Computed properties of Y2SH4 (R-3m)

This crystal was modelled from Ac2SH4 (R-3m; itself a constructed crystal) by replacing Ac by Y.

How was it computed?
r2SCAN: meta-GGA DFT (our DFT code), gave the structure
HSE06: hybrid DFT (VASP), at the r2SCAN geometry
PBEsol: plane-wave DFT (our DFT code), relaxed for itself

Computing times, on virtual CPUs of a shared AMD EPYC server
Method | k-points | One run
r2SCAN (our DFT code) | 7×7×7 | 17 s on 1 CPU
PBEsol (our DFT code) | 7×7×7 | 16 s on 1 CPU
r2SCAN+SOC (our DFT code) | 7×7×7 | 31 s on 1 CPU
TM (VASP) | 7×7×7 | not given
DSH (VASP) | 4×4×4 | not given
HSE06 (VASP) | 4×4×4 | not given
One run is the wall time to compute the 7-atom cell from scratch, at fixed geometry with those k-points, plus any analysis of its bands, orbitals and charges, which differs between methods. One run of DSH (VASP) leaves out the run for its permittivity. Semilocal runs correct the energies, forces and stresses of HSE06 (VASP) for a coarse k-mesh, and a single run's time leaves them out.

The formation energy's elemental references include the S8 molecule. The HSE06 k-mesh is coarse, which can put its gap about 0.05 eV off.

What does the calculation predict?
Band gap (eV): r2SCAN gives 1.50, HSE06 gives 1.89, PBEsol gives 0.80
Formation energy (eV/atom): r2SCAN gives −1.203, PBEsol gives −1.122
Volume per atom (Å³): r2SCAN gives 11.90, PBEsol gives 11.46
Mean static permittivity: r2SCAN gives 16.2
Bulk modulus (GPa): PBEsol gives 94
Harmonic-mean electron mass (m_e): r2SCAN gives 0.520, HSE06 gives 0.489, PBEsol gives 0.473

In r2SCAN the gap is indirect; the valence edge is mainly H s; the conduction edge is mainly Y d.

What is known of its stability?
At 0 K, r2SCAN finds no imaginary vibration at the zone centre, though the machine-learned potential PET-OMat-S+D3(BJ) finds it unstable, with imaginary vibration in a supercell of 28 atoms (down to 57i cm⁻¹).

Where are the atoms?
data_Y2SH4
_symmetry_space_group_name_H-M 'R-3m'
_symmetry_Int_Tables_number 166
_cell_length_a 3.718
_cell_length_b 3.718
_cell_length_c 20.881
_cell_angle_alpha 90
_cell_angle_beta 90
_cell_angle_gamma 120
loop_
_atom_site_label
_atom_site_fract_x
_atom_site_fract_y
_atom_site_fract_z
H1 0 0 0.1374
H2 0 0 0.4323
S1 0 0 0
Y1 0 0 0.2438